Relaxed surfaces of Ba6MgNi2W3O18 (I4/mmm)

Miller indices refer to the conventional cell with roughly a = 5.7 Å, c = 24.2 Å. A slab's termination, or an adsorbate's site, needn't be the most stable one. Unless it was free, the lattice is the bulk crystal's, which may come from another functional.

A (103) slab with O2H added as an adsorbate (Ba24HMg4Ni8O74W12, net moment 1 μB), relaxed in r2SCAN with the first 33 atoms held:
123
Lattice="5.7167 0 0 0 29.6998 0 0 0 25.1385" pbc="T T F"
Mg 5.705 6.634 7.115
Ni 0.004 26.381 7.248
Ni 5.706 16.521 7.312
O 1.496 5.729 7.667
O 4.18 5.747 7.654
O 1.516 25.514 7.718
O 4.208 25.515 7.725
Ba 5.713 3.137 7.77
O 2.856 3.388 7.816
O 5.711 8.336 7.826
Ba 5.709 13.089 7.828
O 1.501 15.644 7.78
O 4.191 15.648 7.76
O 0.001 18.24 7.843
Ba 0.004 22.939 7.807
O 0.002 28.105 7.771
O 1.346 0.734 7.93
O 4.369 0.733 7.931
O 2.855 13.314 7.901
Ba 2.856 18.305 7.932
O 2.86 23.188 7.871
Ba 2.859 28.164 7.88
Ba 2.852 8.421 7.959
O 1.342 10.676 7.964
O 4.361 10.674 7.964
O 1.353 20.559 8.017
O 4.368 20.56 8.012
W 2.851 4.909 8.799
W 0 0.021 8.95
W 2.851 14.816 8.923
W 2.862 24.692 8.881
W 5.711 9.958 8.969
W 5.716 19.845 9.037
O 1.463 4.194 9.947
O 4.25 4.2 9.939
O 2.851 6.541 9.978
O 4.247 14.112 10.047
O 1.468 23.991 9.998
O 4.247 23.995 10.012
O 2.854 26.347 10.019
O 0.001 1.556 10.095
Ba 2.859 1.635 10.078
O 1.364 9.058 10.125
O 4.342 9.057 10.125
O 5.71 11.497 10.135
O 1.465 14.106 10.054
O 2.855 16.449 10.072
Ba 2.856 21.453 10.142
O 1.363 28.816 10.107
O 4.35 28.821 10.089
Ba 2.852 11.549 10.153
O 1.353 18.95 10.179
O 4.35 18.951 10.174
O 5.71 21.386 10.174
Ba 5.712 6.636 10.269
Ba 0.013 26.398 10.284
Ba 5.71 16.516 10.379
Mg 0.001 3.311 11.292
Ni 2.853 8.236 11.287
Ni 5.712 23.117 11.345
Ni 2.875 28.038 11.266
Ni 5.709 13.218 11.355
Mg 2.849 18.139 11.355
Ba 2.857 4.935 12.266
Ba 2.858 24.723 12.334
O 2.867 0.063 12.433
Ba 2.851 14.823 12.375
O 1.501 2.496 12.466
O 4.22 2.497 12.465
Ba 5.71 9.902 12.495
O 2.852 9.962 12.51
O 1.48 12.4 12.517
O 4.219 12.403 12.515
O 1.471 22.313 12.498
O 4.213 22.327 12.524
O 0.047 24.807 12.534
Ba 0.01 29.683 12.496
O 5.715 5.002 12.564
O 1.386 7.343 12.589
O 4.323 7.342 12.59
Ba 5.693 19.841 12.564
O 2.845 19.909 12.568
O 4.356 27.152 12.576
O 5.708 14.924 12.665
O 1.384 17.268 12.693
O 4.311 17.266 12.691
O 1.426 27.107 12.741
W 2.862 1.583 13.589
W 5.714 6.629 13.719
W 2.85 11.501 13.674
W 2.822 21.477 13.664
W 5.669 26.412 13.71
W 5.706 16.561 13.841
O 1.509 0.868 14.61
O 4.217 0.878 14.616
Ba 0.002 3.13 14.712
O 5.714 8.133 14.739
O 1.503 10.785 14.68
O 4.201 10.789 14.679
Ba 5.708 13.042 14.682
O 1.486 20.78 14.708
O 4.144 20.797 14.739
O 4.281 25.447 14.703
O 2.858 3.191 14.791
Ba 2.855 8.36 14.812
O 2.848 13.133 14.809
O 5.7 18.097 14.808
Ba 5.668 22.987 14.783
O 2.786 23.207 14.765
O 5.647 27.835 14.822
O 1.348 5.801 14.866
O 4.366 5.799 14.867
Ba 2.842 18.356 14.873
O 1.333 15.743 14.981
O 4.366 15.737 14.979
Ba 2.891 28.235 15.03
O 1.114 25.409 15.067
Ni 2.857 4.911 15.324
Mg 2.848 14.837 15.522
Ni 2.774 24.868 15.508
H 1.048 26.378 16.529
O 2.892 26.101 16.856
O 1.698 26.874 17.096

A (103) slab with O2H added as an adsorbate (Ba24HMg4Ni8O74W12, net moment 1 μB), relaxed in r2SCAN with the first 33 atoms held:
123
Lattice="5.7167 0 0 0 29.6998 0 0 0 25.1385" pbc="T T F"
Mg 5.705 6.634 7.115
Ni 0.004 26.381 7.248
Ni 5.706 16.521 7.312
O 1.496 5.729 7.667
O 4.18 5.747 7.654
O 1.516 25.514 7.718
O 4.208 25.515 7.725
Ba 5.713 3.137 7.77
O 2.856 3.388 7.816
O 5.711 8.336 7.826
Ba 5.709 13.089 7.828
O 1.501 15.644 7.78
O 4.191 15.648 7.76
O 0.001 18.24 7.843
Ba 0.004 22.939 7.807
O 0.002 28.105 7.771
O 1.346 0.734 7.93
O 4.369 0.733 7.931
O 2.855 13.314 7.901
Ba 2.856 18.305 7.932
O 2.86 23.188 7.871
Ba 2.859 28.164 7.88
Ba 2.852 8.421 7.959
O 1.342 10.676 7.964
O 4.361 10.674 7.964
O 1.353 20.559 8.017
O 4.368 20.56 8.012
W 2.851 4.909 8.799
W 0 0.021 8.95
W 2.851 14.816 8.923
W 2.862 24.692 8.881
W 5.711 9.958 8.969
W 5.716 19.845 9.037
O 1.463 4.192 9.948
O 4.25 4.2 9.94
O 2.851 6.54 9.979
O 4.247 14.109 10.046
O 1.472 23.995 10.012
O 4.249 23.986 10.004
O 2.862 26.345 10.02
Ba 2.858 1.635 10.074
O 5.716 1.559 10.097
O 1.364 9.056 10.124
O 4.343 9.054 10.125
O 5.711 11.494 10.136
O 1.466 14.105 10.054
O 2.859 16.446 10.073
O 1.372 28.827 10.085
O 4.355 28.821 10.093
Ba 2.853 11.548 10.152
O 1.359 18.945 10.174
O 4.356 18.947 10.172
O 0 21.383 10.184
Ba 2.857 21.456 10.152
Ba 5.713 6.635 10.268
Ba 5.711 26.405 10.273
Ba 5.715 16.511 10.377
Mg 0 3.311 11.293
Ni 2.854 8.233 11.287
Ni 2.862 28.041 11.264
Ni 5.714 13.212 11.356
Mg 2.858 18.135 11.353
Ni 5.71 23.118 11.359
Ba 2.858 4.931 12.266
Ba 2.866 24.737 12.35
O 2.863 0.07 12.424
Ba 2.857 14.814 12.376
Ba 0.004 -0.002 12.471
O 1.498 2.495 12.479
O 4.218 2.499 12.475
Ba 5.714 9.894 12.495
O 2.856 9.952 12.507
O 1.487 12.392 12.518
O 4.224 12.393 12.516
O 1.488 22.334 12.548
O 4.223 22.332 12.543
O 5.66 24.825 12.525
O 0 4.996 12.56
O 1.387 7.338 12.591
O 4.325 7.336 12.594
Ba 0.004 19.826 12.563
O 2.856 19.9 12.554
O 1.36 27.209 12.574
O 5.714 14.912 12.66
O 1.395 17.255 12.693
O 4.323 17.258 12.693
O 4.329 27.187 12.656
W 2.86 1.575 13.595
W 0 6.619 13.719
W 2.856 11.489 13.673
W 2.865 21.443 13.685
W 0.047 26.429 13.681
W 0 16.546 13.839
O 1.516 0.838 14.611
O 4.22 0.847 14.607
O 1.424 25.487 14.648
Ba 0.002 3.117 14.716
O -0.001 8.116 14.747
O 1.508 10.773 14.678
O 4.206 10.771 14.676
Ba 5.715 13.03 14.682
O 1.526 20.741 14.721
O 4.21 20.733 14.706
O 2.859 3.168 14.812
Ba 2.857 8.35 14.814
O 2.858 13.115 14.814
O 0.004 18.072 14.817
Ba 0.026 22.985 14.794
O 1.352 5.782 14.86
O 4.369 5.78 14.864
Ba 2.861 18.324 14.879
O 2.867 23.093 14.859
O 4.392 25.51 14.873
O 0.034 27.786 14.891
Ba 2.919 28.193 14.948
O 1.34 15.715 14.975
O 4.37 15.722 14.974
Ni 2.859 4.895 15.324
Mg 2.857 14.819 15.524
Ni 2.913 24.776 15.566
H 0.973 26.412 16.603
O 2.337 25.237 17.244
O 1.755 26.552 17.172

A (103) slab with O2H added as an adsorbate (Ba24HMg4Ni8O74W12, net moment 1 μB), relaxed in r2SCAN with the first 33 atoms held:
123
Lattice="5.7167 0 0 0 29.6998 0 0 0 25.1385" pbc="T T F"
Mg 5.705 6.634 7.115
Ni 0.004 26.381 7.248
Ni 5.706 16.521 7.312
O 1.496 5.729 7.667
O 4.18 5.747 7.654
O 1.516 25.514 7.718
O 4.208 25.515 7.725
Ba 5.713 3.137 7.77
O 2.856 3.388 7.816
O 5.711 8.336 7.826
Ba 5.709 13.089 7.828
O 1.501 15.644 7.78
O 4.191 15.648 7.76
O 0.001 18.24 7.843
Ba 0.004 22.939 7.807
O 0.002 28.105 7.771
O 1.346 0.734 7.93
O 4.369 0.733 7.931
O 2.855 13.314 7.901
Ba 2.856 18.305 7.932
O 2.86 23.188 7.871
Ba 2.859 28.164 7.88
Ba 2.852 8.421 7.959
O 1.342 10.676 7.964
O 4.361 10.674 7.964
O 1.353 20.559 8.017
O 4.368 20.56 8.012
W 2.851 4.909 8.799
W 0 0.021 8.95
W 2.851 14.816 8.923
W 2.862 24.692 8.881
W 5.711 9.958 8.969
W 5.716 19.845 9.037
O 1.463 4.195 9.948
O 4.25 4.201 9.94
O 2.851 6.541 9.979
O 4.247 14.108 10.047
O 1.471 23.999 10.013
O 4.248 23.999 10.019
O 2.86 26.35 10.014
O 0.001 1.562 10.093
Ba 2.859 1.633 10.075
O 1.364 9.056 10.124
O 4.343 9.055 10.125
O 5.71 11.494 10.135
O 1.466 14.103 10.053
O 2.856 16.445 10.073
Ba 2.858 21.454 10.143
O 1.366 28.824 10.094
O 4.35 28.826 10.09
Ba 2.853 11.55 10.152
O 1.354 18.945 10.174
O 4.353 18.945 10.169
O 5.711 21.386 10.174
Ba 5.712 6.637 10.267
Ba 0.008 26.401 10.285
Ba 5.711 16.511 10.377
Mg 0.001 3.314 11.288
Ni 2.853 8.237 11.287
Ni 2.863 28.036 11.256
Ni 5.711 13.214 11.356
Mg 2.851 18.133 11.351
Ni 0 23.11 11.363
Ba 2.857 4.937 12.264
O 2.86 0.06 12.444
Ba 2.852 14.817 12.376
Ba 2.862 24.73 12.368
Ba 0.006 0.005 12.473
O 1.501 2.498 12.467
O 4.22 2.498 12.466
Ba 5.711 9.901 12.494
O 2.853 9.954 12.508
O 1.482 12.392 12.517
O 4.22 12.394 12.516
O 2.852 19.88 12.55
O 1.481 22.301 12.494
O 4.224 22.311 12.524
O 5.715 4.999 12.564
O 1.388 7.339 12.591
O 4.324 7.339 12.593
Ba 5.698 19.826 12.558
O 0.031 24.8 12.615
O 1.408 27.153 12.621
O 4.371 27.183 12.589
O 5.711 14.909 12.662
O 1.385 17.254 12.692
O 4.314 17.25 12.691
W 2.862 1.594 13.597
W 5.715 6.628 13.718
W 2.852 11.494 13.674
W 2.83 21.441 13.655
W 5.716 26.449 13.709
W 5.708 16.548 13.839
O 1.509 0.873 14.614
O 4.213 0.864 14.612
Ba 0.002 3.133 14.711
O 0 8.126 14.744
O 1.504 10.775 14.678
O 4.202 10.777 14.678
Ba 5.709 13.036 14.682
O 1.486 20.743 14.69
O 4.162 20.761 14.723
O 2.792 23.124 14.731
O 2.865 3.192 14.794
Ba 2.855 8.361 14.816
O 2.85 13.119 14.813
O 5.701 18.077 14.812
Ba 5.666 22.969 14.836
O 4.313 25.627 14.808
O 0.037 27.89 14.809
O 1.346 5.791 14.867
O 4.37 5.793 14.87
Ba 2.845 18.334 14.878
O 1.373 25.579 14.913
Ba 2.853 28.201 14.856
O 1.336 15.725 14.977
O 4.369 15.717 14.976
Ni 2.859 4.915 15.326
Mg 2.85 14.823 15.525
Ni 2.819 24.724 15.612
H 5.037 25.554 16.369
O 3.732 24.465 17.167
O 4.973 25.138 17.272

A (103) slab with OH added as an adsorbate (Ba24HMg4Ni8O73W12, net moment 1 μB), relaxed in r2SCAN with the first 33 atoms held:
122
Lattice="5.7167 0 0 0 29.6998 0 0 0 25.1385" pbc="T T F"
Mg 5.705 6.634 7.115
Ni 0.004 26.381 7.248
Ni 5.706 16.521 7.312
O 1.496 5.729 7.667
O 4.18 5.747 7.654
O 1.516 25.514 7.718
O 4.208 25.515 7.725
Ba 5.713 3.137 7.77
O 2.856 3.388 7.816
O 5.711 8.336 7.826
Ba 5.709 13.089 7.828
O 1.501 15.644 7.78
O 4.191 15.648 7.76
O 0.001 18.24 7.843
Ba 0.004 22.939 7.807
O 0.002 28.105 7.771
O 1.346 0.734 7.93
O 4.369 0.733 7.931
O 2.855 13.314 7.901
Ba 2.856 18.305 7.932
O 2.86 23.188 7.871
Ba 2.859 28.164 7.88
Ba 2.852 8.421 7.959
O 1.342 10.676 7.964
O 4.361 10.674 7.964
O 1.353 20.559 8.017
O 4.368 20.56 8.012
W 2.851 4.909 8.799
W 0 0.021 8.95
W 2.851 14.816 8.923
W 2.862 24.692 8.881
W 5.711 9.958 8.969
W 5.716 19.845 9.037
O 1.462 4.192 9.933
O 4.248 4.194 9.925
O 2.855 6.545 9.985
O 4.248 14.106 10.045
O 1.471 23.997 10.016
O 4.247 23.996 10.018
O 2.858 26.348 10.015
O 0 1.563 10.089
Ba 2.856 1.64 10.065
O 1.364 9.051 10.128
O 4.345 9.053 10.127
O 5.713 11.49 10.139
Ba 2.856 11.551 10.15
O 1.467 14.102 10.053
O 2.859 16.443 10.074
O 1.365 28.83 10.098
O 4.346 28.831 10.099
Ba 5.714 6.626 10.244
O 1.358 18.944 10.172
O 4.357 18.944 10.17
O 5.715 21.385 10.182
Ba 2.858 21.452 10.156
Ba 5.715 26.414 10.31
Ba 5.715 16.51 10.377
Mg 5.707 3.327 11.267
Ni 2.857 8.24 11.285
Ni 2.853 28.034 11.268
Ni 0.001 13.21 11.356
Mg 2.857 18.135 11.352
Ni 5.715 23.123 11.364
Ba 2.849 4.931 12.293
Ba 2.855 24.75 12.323
O 4.211 2.502 12.448
O 5.683 5.033 12.43
Ba 2.861 14.808 12.376
Ba 5.704 0.021 12.484
O 2.837 0.095 12.473
O 1.486 2.526 12.461
Ba 0.012 9.884 12.499
O 2.858 9.963 12.482
O 1.493 12.39 12.519
O 4.232 12.391 12.516
O 2.858 19.893 12.546
O 1.489 22.332 12.538
O 4.224 22.332 12.538
O 1.401 7.317 12.631
O 4.333 7.377 12.636
Ba -0.001 19.822 12.561
O 5.712 24.822 12.616
O 1.385 27.169 12.611
O 4.322 27.173 12.611
O 0.002 14.906 12.657
O 4.323 17.249 12.696
O 1.394 17.251 12.691
W 2.842 1.648 13.585
W 5.703 6.577 13.681
W 2.864 11.475 13.663
W 2.857 21.439 13.684
W 5.711 26.476 13.749
W 0.003 16.537 13.839
O 4.171 0.937 14.643
O 1.507 0.957 14.645
Ba 5.682 3.133 14.744
O 1.247 5.468 14.733
O 1.517 10.757 14.669
O 4.221 10.751 14.66
Ba 0.005 13.018 14.681
O 1.511 20.729 14.704
O 4.204 20.73 14.705
O -0.001 27.992 14.746
O 2.886 3.349 14.753
O 4.357 5.63 14.75
O 0.074 7.972 14.838
O 2.868 13.096 14.817
O 0.004 18.059 14.822
Ba 5.714 22.998 14.752
Ba 2.849 28.248 14.828
Ba 2.905 8.359 14.92
Ba 2.859 18.317 14.866
O 2.857 23.064 14.854
O 1.337 25.655 14.911
O 4.365 25.662 14.909
O 1.354 15.707 14.967
O 4.383 15.704 14.977
Ni 2.853 24.79 15.379
Ni 2.807 5.026 15.468
Mg 2.865 14.804 15.52
O 2.679 6.344 16.731
H 1.728 6.414 16.896

A (103) slab with O added as an adsorbate (Ba24Mg4Ni8O73W12, net moment 2 μB), relaxed in r2SCAN with the first 33 atoms held:
121
Lattice="5.7167 0 0 0 29.6998 0 0 0 25.1385" pbc="T T F"
Mg 5.705 6.634 7.115
Ni 0.004 26.381 7.248
Ni 5.706 16.521 7.312
O 1.496 5.729 7.667
O 4.18 5.747 7.654
O 1.516 25.514 7.718
O 4.208 25.515 7.725
Ba 5.713 3.137 7.77
O 2.856 3.388 7.816
O 5.711 8.336 7.826
Ba 5.709 13.089 7.828
O 1.501 15.644 7.78
O 4.191 15.648 7.76
O 0.001 18.24 7.843
Ba 0.004 22.939 7.807
O 0.002 28.105 7.771
O 1.346 0.734 7.93
O 4.369 0.733 7.931
O 2.855 13.314 7.901
Ba 2.856 18.305 7.932
O 2.86 23.188 7.871
Ba 2.859 28.164 7.88
Ba 2.852 8.421 7.959
O 1.342 10.676 7.964
O 4.361 10.674 7.964
O 1.353 20.559 8.017
O 4.368 20.56 8.012
W 2.851 4.909 8.799
W 0 0.021 8.95
W 2.851 14.816 8.923
W 2.862 24.692 8.881
W 5.711 9.958 8.969
W 5.716 19.845 9.037
O 1.463 4.191 9.933
O 4.25 4.198 9.926
O 2.849 6.547 9.987
O 4.247 14.104 10.046
O 1.471 23.995 10.015
O 4.248 23.994 10.017
O 2.858 26.347 10.016
Ba 2.858 1.634 10.073
O 5.715 1.564 10.091
O 1.362 9.054 10.126
O 4.343 9.053 10.126
O 5.711 11.489 10.141
Ba 2.853 11.553 10.149
O 1.466 14.1 10.054
O 2.858 16.44 10.076
O 1.368 28.831 10.098
O 4.349 28.829 10.097
Ba 5.711 6.624 10.234
O 1.358 18.94 10.17
O 4.356 18.942 10.169
O 0 21.381 10.184
Ba 2.858 21.454 10.157
Ba 0.001 26.413 10.309
Ba 5.714 16.51 10.379
Mg 5.716 3.322 11.271
Ni 2.851 8.244 11.284
Ni 2.859 28.04 11.271
Ni 5.713 13.21 11.36
Mg 2.857 18.135 11.351
Ni 0.001 23.121 11.363
Ba 2.856 4.927 12.297
Ba 2.861 24.748 12.323
O 0 5.042 12.417
Ba 2.857 14.805 12.376
Ba 0.001 0.022 12.487
O 2.861 0.097 12.469
O 1.495 2.518 12.464
O 4.219 2.522 12.464
Ba 5.711 9.891 12.489
O 2.852 9.96 12.478
O 1.484 12.383 12.524
O 4.224 12.383 12.523
O 2.855 19.888 12.543
O 1.492 22.328 12.539
O 4.226 22.325 12.54
O 1.383 7.37 12.63
O 4.328 7.369 12.632
Ba 5.715 19.816 12.562
O 0.001 24.818 12.611
O 1.391 27.169 12.613
O 4.33 27.17 12.612
O 5.712 14.897 12.656
O 1.393 17.24 12.695
O 4.322 17.247 12.695
W 2.859 1.65 13.601
W 5.713 6.587 13.662
W 2.854 11.465 13.667
W 2.858 21.434 13.684
W 0.002 26.472 13.749
W 5.713 16.527 13.841
O 1.523 0.93 14.642
O 4.195 0.928 14.642
O 1.336 5.514 14.67
O 4.386 5.519 14.684
O 1.504 10.732 14.665
O 4.206 10.731 14.663
Ba 5.711 13.009 14.684
O 1.509 20.723 14.703
O 4.203 20.716 14.703
Ba 0 3.127 14.756
O 2.855 3.314 14.773
O 2.854 13.078 14.829
O 0.006 18.046 14.828
Ba 0 22.995 14.752
O 0.003 27.981 14.753
Ba 2.861 28.24 14.826
O 5.716 7.927 14.875
Ba 2.851 8.348 14.945
Ba 2.855 18.313 14.865
O 2.859 23.053 14.859
O 1.345 25.646 14.907
O 4.37 25.651 14.908
O 1.335 15.683 14.969
O 4.362 15.698 14.967
Ni 2.86 24.781 15.382
Ni 2.856 5.014 15.499
Mg 2.854 14.791 15.519
O 2.841 6.224 16.695

A (103) slab with O added as an adsorbate (Ba24Mg4Ni8O73W12), relaxed in r2SCAN with the first 33 atoms held:
121
Lattice="5.7167 0 0 0 29.6998 0 0 0 25.1385" pbc="T T F"
Mg 5.705 6.634 7.115
Ni 0.004 26.381 7.248
Ni 5.706 16.521 7.312
O 1.496 5.729 7.667
O 4.18 5.747 7.654
O 1.516 25.514 7.718
O 4.208 25.515 7.725
Ba 5.713 3.137 7.77
O 2.856 3.388 7.816
O 5.711 8.336 7.826
Ba 5.709 13.089 7.828
O 1.501 15.644 7.78
O 4.191 15.648 7.76
O 0.001 18.24 7.843
Ba 0.004 22.939 7.807
O 0.002 28.105 7.771
O 1.346 0.734 7.93
O 4.369 0.733 7.931
O 2.855 13.314 7.901
Ba 2.856 18.305 7.932
O 2.86 23.188 7.871
Ba 2.859 28.164 7.88
Ba 2.852 8.421 7.959
O 1.342 10.676 7.964
O 4.361 10.674 7.964
O 1.353 20.559 8.017
O 4.368 20.56 8.012
W 2.851 4.909 8.799
W 0 0.021 8.95
W 2.851 14.816 8.923
W 2.862 24.692 8.881
W 5.711 9.958 8.969
W 5.716 19.845 9.037
O 1.463 4.185 9.929
O 4.249 4.192 9.922
O 2.851 6.544 9.984
O 4.246 14.103 10.047
O 1.471 23.996 10.016
O 4.248 23.996 10.018
O 2.858 26.348 10.016
Ba 2.857 1.638 10.075
O 5.716 1.562 10.097
O 1.364 9.055 10.122
O 4.343 9.053 10.122
O 5.711 11.49 10.142
O 1.466 14.099 10.054
O 2.858 16.44 10.076
O 1.369 28.833 10.099
O 4.348 28.832 10.099
Ba 5.712 6.629 10.221
Ba 2.853 11.552 10.154
O 1.358 18.941 10.171
O 4.357 18.941 10.17
O 5.715 21.383 10.184
Ba 2.858 21.451 10.158
Ba 0.001 26.415 10.311
Ba 5.714 16.505 10.378
Mg 5.715 3.322 11.278
Ni 2.853 8.249 11.284
Ni 2.858 28.038 11.272
Ni 5.713 13.201 11.367
Mg 2.856 18.128 11.352
Ni 0 23.119 11.366
Ba 2.856 4.932 12.278
Ba 2.858 24.747 12.323
O 5.714 5.054 12.389
Ba 2.856 14.791 12.38
Ba 5.716 0.023 12.496
O 2.857 0.102 12.482
O 1.496 2.528 12.486
O 4.216 2.528 12.483
Ba 5.713 9.893 12.487
O 2.854 9.955 12.476
O 1.482 12.373 12.538
O 4.225 12.374 12.537
O 2.858 19.884 12.545
O 1.491 22.325 12.539
O 4.225 22.324 12.54
O 1.381 7.392 12.613
O 4.33 7.392 12.615
Ba 0 19.812 12.562
O 5.716 24.818 12.612
O 1.39 27.17 12.612
O 4.328 27.172 12.611
O 5.715 14.891 12.655
O 1.389 17.24 12.694
O 4.319 17.235 12.699
W 2.857 1.647 13.613
W 5.714 6.594 13.636
W 2.854 11.441 13.68
W 2.858 21.43 13.685
W 5.716 26.472 13.748
W 5.715 16.518 13.84
O 1.345 5.519 14.61
O 4.367 5.519 14.61
O 1.521 0.931 14.655
O 4.195 0.932 14.653
O 1.503 10.704 14.672
O 4.205 10.705 14.672
Ba 5.713 12.995 14.692
O 1.509 20.718 14.702
O 4.204 20.717 14.704
Ba 5.715 3.145 14.799
O 2.857 3.319 14.814
O 2.854 13.057 14.844
O 5.712 18.034 14.831
Ba 5.715 22.99 14.752
O 0.001 27.982 14.752
Ba 2.858 28.239 14.836
O 5.715 7.895 14.892
Ba 2.856 18.304 14.866
O 2.858 23.051 14.858
O 1.341 25.645 14.906
O 4.365 25.653 14.902
Ba 2.856 8.3 14.997
O 1.353 15.687 14.963
O 4.38 15.672 14.971
Ni 2.856 24.779 15.378
Ni 2.856 5.038 15.478
Mg 2.86 14.777 15.523
O 2.857 6.041 16.778

A (103) slab with O2H added as an adsorbate (Ba24HMg4Ni8O74W12, net moment 1 μB), relaxed in r2SCAN with the first 33 atoms held:
123
Lattice="5.7167 0 0 0 29.6998 0 0 0 25.1385" pbc="T T F"
Mg 5.705 6.634 7.115
Ni 0.004 26.381 7.248
Ni 5.706 16.521 7.312
O 1.496 5.729 7.667
O 4.18 5.747 7.654
O 1.516 25.514 7.718
O 4.208 25.515 7.725
Ba 5.713 3.137 7.77
O 2.856 3.388 7.816
O 5.711 8.336 7.826
Ba 5.709 13.089 7.828
O 1.501 15.644 7.78
O 4.191 15.648 7.76
O 0.001 18.24 7.843
Ba 0.004 22.939 7.807
O 0.002 28.105 7.771
O 1.346 0.734 7.93
O 4.369 0.733 7.931
O 2.855 13.314 7.901
Ba 2.856 18.305 7.932
O 2.86 23.188 7.871
Ba 2.859 28.164 7.88
Ba 2.852 8.421 7.959
O 1.342 10.676 7.964
O 4.361 10.674 7.964
O 1.353 20.559 8.017
O 4.368 20.56 8.012
W 2.851 4.909 8.799
W 0 0.021 8.95
W 2.851 14.816 8.923
W 2.862 24.692 8.881
W 5.711 9.958 8.969
W 5.716 19.845 9.037
O 1.461 4.207 9.949
O 4.25 4.206 9.941
O 2.861 6.55 9.976
O 4.248 14.105 10.045
O 1.471 23.995 10.015
O 4.247 23.995 10.018
O 2.856 26.345 10.016
Ba 2.853 1.633 10.063
O 5.707 1.565 10.082
O 1.365 9.055 10.122
O 4.345 9.056 10.123
O 5.714 11.492 10.137
Ba 2.856 11.553 10.149
O 1.467 14.101 10.053
O 2.859 16.442 10.075
O 1.365 28.829 10.096
O 4.347 28.825 10.093
Ba 5.715 6.628 10.246
O 1.357 18.941 10.171
O 4.357 18.942 10.168
O 5.716 21.383 10.183
Ba 2.858 21.452 10.156
Ba 5.716 26.408 10.309
Ba 5.716 16.51 10.376
Mg 5.707 3.302 11.291
Ni 2.861 8.243 11.268
Ni 2.853 28.026 11.266
Ni 0.002 13.212 11.356
Mg 2.858 18.136 11.352
Ni 5.716 23.118 11.365
Ba 2.857 4.922 12.314
Ba 2.857 24.742 12.325
O 1.485 2.463 12.403
Ba 2.862 14.81 12.375
Ba 5.698 0.001 12.478
O 2.852 0.059 12.454
O 4.2 2.5 12.453
Ba 0.011 9.904 12.489
O 2.859 9.946 12.499
O 1.498 12.388 12.516
O 4.235 12.383 12.516
O 2.857 19.886 12.545
O 1.49 22.323 12.537
O 4.225 22.323 12.539
O 5.71 4.987 12.597
O 1.416 7.328 12.559
O 4.401 7.378 12.592
Ba 0 19.82 12.56
O 5.715 24.807 12.615
O 1.384 27.158 12.613
O 4.322 27.154 12.612
O 0 14.901 12.656
O 1.398 17.243 12.694
O 4.329 17.25 12.693
W 2.828 1.611 13.562
W 0.049 6.621 13.683
W 2.866 11.48 13.671
W 2.857 21.432 13.684
W 5.712 26.462 13.749
W 0.003 16.536 13.838
O 1.489 0.902 14.609
O 4.164 0.919 14.625
O 2.733 3.298 14.666
O 4.217 10.747 14.665
O 1.515 10.772 14.675
Ba 0.007 13.025 14.683
O 1.51 20.719 14.703
O 4.203 20.718 14.704
Ba 5.687 3.087 14.817
O 1.485 5.736 14.803
O 0.143 8.06 14.795
Ba 2.885 8.338 14.835
O 2.878 13.099 14.817
O 0.011 18.054 14.825
Ba 5.714 22.989 14.756
O 5.708 27.971 14.752
Ba 2.851 28.23 14.844
O 4.344 5.912 14.874
Ba 2.861 18.316 14.869
O 2.856 23.051 14.855
O 1.341 25.642 14.911
O 4.37 25.637 14.909
O 1.34 15.691 14.972
O 4.371 15.71 14.97
Ni 2.854 24.777 15.383
Ni 2.943 4.869 15.522
Mg 2.862 14.805 15.524
H 5.278 5.577 16.465
O 3.903 4.381 16.973
O 5.279 4.773 17.037
